Relaxed structures from a DFT study of an O vacancy near the interface of SiO2 on Si(001)

They can include metastable forms and reference structures, such as a clean host or a free molecule. Learned potentials proposed many of the starting structures, and made any amorphous part.

A periodic cell (H12O171Si332), relaxed in HSE06:
515
Lattice="12.1738 12.1738 0 -12.1738 12.1738 0 -0.3008 0.1299 29.8115" pbc="T T T"
O 0.974 8.329 0.028
O 0.975 20.527 0.043
O 5.986 6.063 0.148
Si -2.83 11.277 0.14
Si 9.373 11.263 0.136
O 5.987 18.256 0.132
O 3.819 13.559 0.255
Si 2.47 8.951 0.412
Si 2.472 21.153 0.423
O -1.782 10.102 0.489
O -1.745 22.281 0.508
Si -0.441 7.68 0.647
Si 2.267 13.1 0.565
Si -9.563 13.182 0.638
Si 4.495 17.74 0.649
Si 4.491 5.547 0.656
Si -4.702 6.628 0.695
Si -5.074 10.583 0.663
Si 7.129 10.576 0.655
Si -7.118 13.995 0.712
Si 5.298 14.098 0.724
Si -0.329 16.064 0.733
Si -4.706 18.798 0.709
Si -0.443 19.866 0.651
Si -0.227 3.89 0.761
Si -2.588 3.291 0.925
Si -2.702 15.447 0.931
O 9.877 12.495 1.034
O -2.29 12.485 1.05
Si -9.794 11.02 1.714
Si 2.332 10.982 1.698
Si 3.527 7.341 1.837
Si 3.519 19.524 1.834
Si -1.273 9.441 1.923
Si 6.124 12.259 1.949
Si -1.252 21.619 1.946
Si 1.184 2.412 1.96
Si -0.058 5.867 1.999
Si -4.97 8.598 1.956
Si 7.211 8.6 1.958
Si -6.119 12.251 1.955
Si 1.095 14.615 1.952
Si -0.085 18.034 1.979
Si -3.745 4.975 2.055
Si -7.384 15.875 2.07
Si 4.822 15.921 2.082
Si -3.77 17.154 2.085
Si 9.679 13.575 2.246
Si -2.527 13.572 2.252
Si 0.514 10.42 3.168
Si -7.997 11.54 3.22
Si 4.18 11.562 3.161
Si 0.538 22.611 3.169
Si 1.772 6.648 3.275
Si -6.848 8.009 3.258
Si 5.328 8.014 3.255
Si -3.131 9.096 3.345
Si 9.05 9.101 3.349
Si 2.908 15.323 3.314
Si 1.759 18.811 3.257
Si -0.555 1.774 3.448
Si 2.916 3.16 3.367
Si -1.911 5.558 3.402
Si -4.398 12.866 3.44
Si -5.556 16.442 3.412
Si 6.65 16.461 3.42
Si -1.921 17.735 3.406
Si 7.815 12.868 3.455
Si -0.598 13.965 3.465
Si 1.125 8.556 4.55
Si 1.13 20.727 4.54
Si 5.982 6.172 4.644
Si 4.753 9.807 4.642
Si -8.628 13.401 4.596
Si 3.541 13.402 4.561
Si -1.28 3.673 4.691
Si -6.176 6.179 4.651
Si -7.412 9.784 4.675
Si -3.743 10.965 4.674
Si 8.445 10.965 4.685
Si -0.052 12.112 4.727
Si -1.295 15.86 4.707
Si 2.363 17.096 4.727
Si -0.041 24.283 4.739
Si 2.365 4.939 4.756
Si -2.515 7.347 4.77
Si -4.976 14.657 4.802
Si 7.208 14.661 4.8
Si -2.518 19.523 4.775
Si -0.648 7.978 6.028
Si 2.929 9.162 5.98
Si -5.57 10.365 6.036
Si 6.595 10.371 6.02
Si -1.919 11.562 6.047
Si -10.395 12.785 6.039
Si 1.778 12.787 6.018
Si -6.841 14.012 6.043
Si 5.329 14.013 6.021
Si 4.202 17.704 6.042
Si -0.644 20.153 6.024
Si 2.924 21.321 5.99
Si -3.098 3.075 6.077
Si 0.518 4.311 6.061
Si 4.205 5.54 6.06
Si -4.368 6.738 6.066
Si 10.264 11.56 6.057
Si -3.111 15.251 6.083
Si 0.523 16.485 6.054
Si -4.377 18.906 6.057
Si 1.141 2.46 7.379
Si -3.739 4.904 7.412
Si -0.076 6.142 7.399
Si 3.567 7.364 7.389
Si -4.962 8.556 7.423
Si 7.202 8.557 7.409
Si -1.298 9.763 7.419
Si -9.817 10.963 7.391
Si 2.356 10.972 7.382
Si -6.187 12.196 7.391
Si 5.982 12.2 7.379
Si -2.506 13.407 7.399
Si 9.67 13.407 7.4
Si 1.142 14.632 7.368
Si -7.397 15.856 7.394
Si 4.775 15.852 7.382
Si -3.747 17.08 7.415
Si -0.072 18.315 7.393
Si 3.566 19.522 7.388
Si -1.293 21.932 7.423
Si -0.683 1.862 8.747
Si 2.955 3.082 8.746
Si 4.17 11.579 8.747
Si -4.349 12.815 8.738
Si 7.821 12.816 8.73
Si -0.681 14.035 8.741
Si 2.955 15.253 8.739
Si -1.904 17.7 8.746
Si -1.905 5.527 8.753
Si 1.751 6.73 8.751
Si -6.785 7.937 8.771
Si 5.389 7.944 8.773
Si -3.127 9.146 8.779
Si 0.528 10.401 8.756
Si -8.002 11.573 8.753
Si 6.602 16.446 8.752
Si -5.572 16.45 8.763
Si 1.751 18.898 8.752
Si -3.133 21.317 8.769
Si 0.529 22.569 8.763
Si -1.279 3.697 10.106
Si 2.369 4.902 10.112
Si -2.536 7.307 10.139
Si 1.119 8.554 10.088
Si -7.389 9.765 10.116
Si 4.784 9.772 10.115
Si -3.737 11 10.101
Si 8.433 10.999 10.092
Si -12.252 12.231 10.116
Si -0.077 12.233 10.114
Si -8.614 13.421 10.092
Si 3.559 13.423 10.091
Si -4.94 14.636 10.114
Si 7.231 14.635 10.109
Si -1.278 15.87 10.101
Si 2.369 17.07 10.111
Si -6.188 18.27 10.132
Si 5.987 18.264 10.129
Si -2.539 19.48 10.132
Si 1.121 20.722 10.091
Si 2.945 9.142 11.436
Si 10.255 11.629 11.449
Si -6.783 14.022 11.442
Si 5.39 14.023 11.441
Si 2.946 21.311 11.437
Si -3.115 3.105 11.461
Si 0.565 4.278 11.469
Si 4.168 5.497 11.516
Si -4.36 6.677 11.505
Si -0.695 7.93 11.456
Si -5.564 10.399 11.457
Si 6.609 10.402 11.455
Si -1.914 11.631 11.454
Si -10.432 12.838 11.478
Si 1.742 12.839 11.479
Si -3.111 15.28 11.462
Si 0.565 16.448 11.469
Si 4.168 17.667 11.513
Si -4.359 18.852 11.504
Si -0.698 20.1 11.453
Si -0.035 6.104 12.803
Si 3.528 7.351 12.844
Si -4.988 8.55 12.777
Si 7.186 8.552 12.775
Si -1.34 9.771 12.762
Si -9.846 10.961 12.756
Si 2.329 10.964 12.76
Si -6.177 12.227 12.821
Si 5.996 12.228 12.821
Si -2.492 13.476 12.817
Si 9.677 13.473 12.813
Si -7.37 15.814 12.842
Si 4.803 15.813 12.844
Si -0.037 18.274 12.801
Si 3.529 19.519 12.843
Si -1.344 21.943 12.757
Si 1.183 2.486 12.886
Si -3.731 4.863 12.914
Si 1.182 14.659 12.89
Si -3.729 17.038 12.913
Si -6.803 7.979 14.15
Si 5.371 7.982 14.149
Si -3.185 9.201 14.104
Si 8.986 9.202 14.103
Si 0.501 10.326 14.085
Si -8.038 11.555 14.112
Si 4.139 11.556 14.117
Si 0.498 22.497 14.078
Si -0.682 1.903 14.203
Si -1.82 5.511 14.177
Si 1.735 6.698 14.239
Si -4.345 12.927 14.152
Si 7.827 12.926 14.154
Si -0.68 14.078 14.212
Si -1.819 17.682 14.179
Si 1.734 18.869 14.237
Si -9.127 15.19 14.279
Si 3.048 15.187 14.282
Si -5.598 16.399 14.271
Si 6.574 16.398 14.273
Si -2.457 7.405 15.417
Si -3.802 11.068 15.42
Si 8.37 11.068 15.423
Si -0.099 12.153 15.416
Si -2.457 19.579 15.413
Si -0.102 24.325 15.405
Si -6.199 6.167 15.477
Si -7.404 9.786 15.524
Si 4.773 9.787 15.529
Si -6.199 18.342 15.473
Si 1.052 20.717 15.544
Si -1.252 3.713 15.628
Si 2.503 4.897 15.593
Si 1.054 8.544 15.55
Si -8.588 13.272 15.608
Si 3.59 13.272 15.616
Si -1.252 15.889 15.639
Si 2.501 17.07 15.594
Si -5.026 14.569 15.739
Si 7.145 14.567 15.742
Si -4.233 6.598 16.635
Si -4.233 18.773 16.63
Si -5.736 10.928 16.747
Si -1.893 11.43 16.712
Si 10.282 11.431 16.708
Si 2.838 9.35 16.808
Si -9.339 9.353 16.801
Si 6.439 10.928 16.756
Si -10.4 12.273 16.792
Si 1.78 12.271 16.802
Si -3.289 3.561 16.877
Si 0.685 4.319 16.919
Si -0.923 8.455 16.87
Si -3.292 15.737 16.887
Si 0.688 16.494 16.928
Si -0.924 20.629 16.865
Si 4.31 5.574 17.001
Si -6.641 13.214 16.971
Si 5.533 13.216 16.988
Si 4.307 17.75 17.002
O -3.882 5.072 17.108
O -3.887 17.248 17.107
O -1.437 9.95 17.236
O -1.435 22.125 17.232
O -9.85 10.819 17.3
O 2.327 10.815 17.308
O 0.399 5.765 17.606
O 0.413 17.94 17.619
H -7.375 16.52 17.694
H 4.794 16.523 17.699
O -4.329 7.634 17.891
H -2.141 12.309 17.885
H 10.039 12.311 17.881
O -4.325 19.812 17.883
O 3.091 8.418 18.145
O -5.3 10.16 18.143
O 3.084 20.597 18.14
O 1.06 3.336 18.166
O 6.877 10.161 18.152
O -10.907 12.931 18.191
O 1.283 12.931 18.204
O 1.064 15.507 18.173
O -2.959 3.113 18.417
O -0.834 7.833 18.375
O -2.975 15.295 18.432
O -0.836 20.007 18.37
Si 4.161 7.297 18.645
Si 4.152 19.476 18.642
Si -0.471 6.34 18.835
Si -5.145 8.686 18.795
Si 7.036 8.683 18.797
Si -0.472 18.516 18.837
Si 1.592 2.085 19.032
O -1.808 5.463 18.985
O -6.629 8.073 18.954
O 5.553 8.069 18.956
Si 1.599 14.262 19.044
O -1.805 17.633 18.975
Si -7.563 13.499 19.178
Si 4.611 13.5 19.202
O -8.97 14.346 19.224
O 3.21 14.36 19.242
Si -2.51 4.146 19.59
Si -2.507 16.325 19.6
O -7.843 12.006 19.786
O 4.308 12.01 19.804
O 3.739 6.709 20.123
O -6.527 14.284 20.147
O 3.724 18.893 20.121
O 0.4 6.332 20.173
O -4.337 8.846 20.18
O 7.852 8.832 20.179
O 5.653 14.258 20.185
O 0.382 18.515 20.186
O 0.79 1.984 20.435
O -3.769 4.637 20.445
O 0.793 14.156 20.445
O -1.418 3.398 20.476
O -1.409 15.575 20.477
O -3.744 16.833 20.476
H -10.031 10.989 20.584
H 2.112 11.017 20.608
O -6.072 17.922 20.818
O 6.081 17.908 20.804
Si -8.705 11.395 21.043
H 2.411 7.956 21.069
Si 3.449 11.395 21.06
O 10.606 13.035 21.135
O -4.153 13.644 21.068
O 8.017 13.619 21.131
H 2.378 20.148 21.077
Si -0.633 2.192 21.172
O 8.751 11.129 21.159
O -3.449 11.152 21.151
O -1.57 13.043 21.151
Si -0.629 14.37 21.181
Si 4.718 6.358 21.389
Si 4.707 18.536 21.381
Si -4.906 4.917 21.53
Si -4.049 9.7 21.522
Si 8.124 9.687 21.524
Si -5.612 14.191 21.474
Si 6.559 14.181 21.521
Si -4.896 17.095 21.55
Si 0.543 6.951 21.653
O 1.71 8.058 21.718
O -7.954 10.127 21.709
O 4.192 10.104 21.686
Si -3.052 12.621 21.663
Si 9.142 12.597 21.68
Si 0.52 19.13 21.667
O 1.679 20.248 21.728
O -0.842 7.648 22.072
O -5.458 15.677 22.087
O 6.717 15.68 22.101
O -0.873 19.807 22.096
O -7.132 7.708 22.195
O 5.039 7.707 22.205
O 3.349 12.534 22.208
O -8.83 12.563 22.16
O 4.027 5.224 22.304
O -5.445 9.803 22.314
O 6.71 9.819 22.278
O 4.01 17.414 22.304
O -2.975 9.016 22.49
O -3.013 21.16 22.523
O 0.816 5.69 22.626
Si -6.934 9.26 22.596
Si 5.228 9.266 22.581
O -6.305 13.235 22.589
O 0.808 17.87 22.636
O -0.404 2.65 22.705
O 5.859 13.248 22.652
O -0.396 14.833 22.713
O -4.403 5.809 22.783
O -4.417 17.959 22.832
O -2.193 4.581 23.207
Si -1.789 8.234 23.222
Si -7.821 13.301 23.176
Si 4.332 13.315 23.215
O -8.241 14.853 23.204
O 3.904 14.865 23.169
O -2.202 16.743 23.233
O -3.142 12.736 23.276
O 9.103 12.682 23.297
Si -1.817 20.387 23.252
Si -8.272 16.408 23.578
Si 3.887 16.413 23.568
Si -1.161 3.516 23.842
Si -3.218 5.642 23.87
Si -1.156 15.685 23.858
Si -3.229 17.789 23.916
O -2.452 7.04 24.099
O -2.469 19.194 24.141
Si 1.1 5.31 24.159
O -0.912 9.155 24.229
O -7.175 9.415 24.197
O 5.001 9.454 24.18
Si 1.097 17.492 24.168
O -0.933 21.318 24.245
O 2.48 4.51 24.276
O 2.473 16.686 24.279
O -0.9 12.402 24.505
O 11.343 12.462 24.575
O -7.893 12.552 24.615
Si -2.338 13.121 24.615
Si 9.878 13.123 24.634
O -0.063 4.321 24.709
O 4.228 12.637 24.688
O -0.066 16.504 24.723
O -7.111 16.719 24.667
O 5.055 16.701 24.657
O -2.064 2.541 24.756
O -2.047 14.699 24.77
O 1.157 6.665 25.02
O -10.455 11.994 24.978
O 1.682 12.005 24.976
O 1.168 18.846 25.027
O 4.824 7.087 25.118
O 4.802 19.228 25.167
O -3.764 5.104 25.282
O -3.76 17.225 25.329
Si 5.444 8.541 25.446
Si -6.738 8.508 25.469
O -5.115 8.5 25.634
O 7.067 8.539 25.611
Si 0.212 12.154 25.634
Si -11.9 12.144 25.69
Si -9.038 12.271 25.721
Si 4.968 5.657 25.839
Si -0.999 9.373 25.84
Si 3.073 12.286 25.767
O 9.059 12.645 25.918
O -3.154 12.658 25.909
Si 4.953 17.781 25.858
Si -0.99 21.539 25.856
O -2.585 9.422 26.122
O -2.572 21.606 26.156
O -0.242 10.738 26.313
O -0.209 22.893 26.323
Si 1.129 7.377 26.465
O 2.262 8.529 26.499
Si 1.139 19.55 26.476
O 2.26 20.717 26.514
O -0.303 8.126 26.621
Si -4.1 9.27 26.642
Si 8.078 9.272 26.649
O 0.312 13.481 26.599
O -9.146 13.626 26.611
O -0.299 20.287 26.632
O 0.435 1.237 26.73
O -8.851 11.033 26.741
O 3.292 11.015 26.734
O 2.904 13.575 26.739
O 6.289 17.899 26.741
O -5.873 17.966 26.725
Si -4.412 5.07 26.754
O 3.707 5.295 26.757
O -4.713 10.756 26.832
Si -4.443 17.227 26.791
O 3.695 17.38 26.767
O -7.363 8.994 26.884
O 4.812 9.002 26.867
O 7.476 10.761 26.858
Si -3.933 12.123 27.199
Si 8.292 12.109 27.212
O 7.475 15.728 27.214
Si -8.853 9.503 27.264
Si 3.316 9.489 27.254
O -4.839 15.742 27.278
Si -10.439 14.113 27.459
Si 1.558 14.101 27.477
O 1.823 3.566 27.581
O 1.403 6.213 27.577
O 1.751 15.721 27.641
O 1.417 18.381 27.58
Si 2.514 5.034 27.797
O -3.447 5.886 27.77
O -4.98 13.207 27.752
O 7.284 13.218 27.791
Si 2.495 17.172 27.816
O -3.456 18.015 27.813
O -4.003 8.477 28.044
O -4.021 20.615 28.029
O 9.34 11.747 28.387
O -2.894 11.787 28.391
Si 7.297 14.697 28.435
Si -5.074 14.66 28.453
Si -3.432 7.157 28.805
O 3.013 9.384 28.843
Si -3.438 19.315 28.816
O -9.163 9.412 28.852
O -10.427 13.443 28.92
O 1.287 13.384 28.904
H -0.221 16.429 29.138
H -0.141 4.265 29.16
H -6.148 10.482 29.227
H 6.039 10.488 29.227
O -6.529 14.652 29.198
O 3.183 5.178 29.265
O -1.903 7.419 29.338
O 5.904 14.782 29.272
O 3.179 17.344 29.275
O -1.911 19.609 29.341
O 8.568 14.987 29.382
O -3.861 14.946 29.479
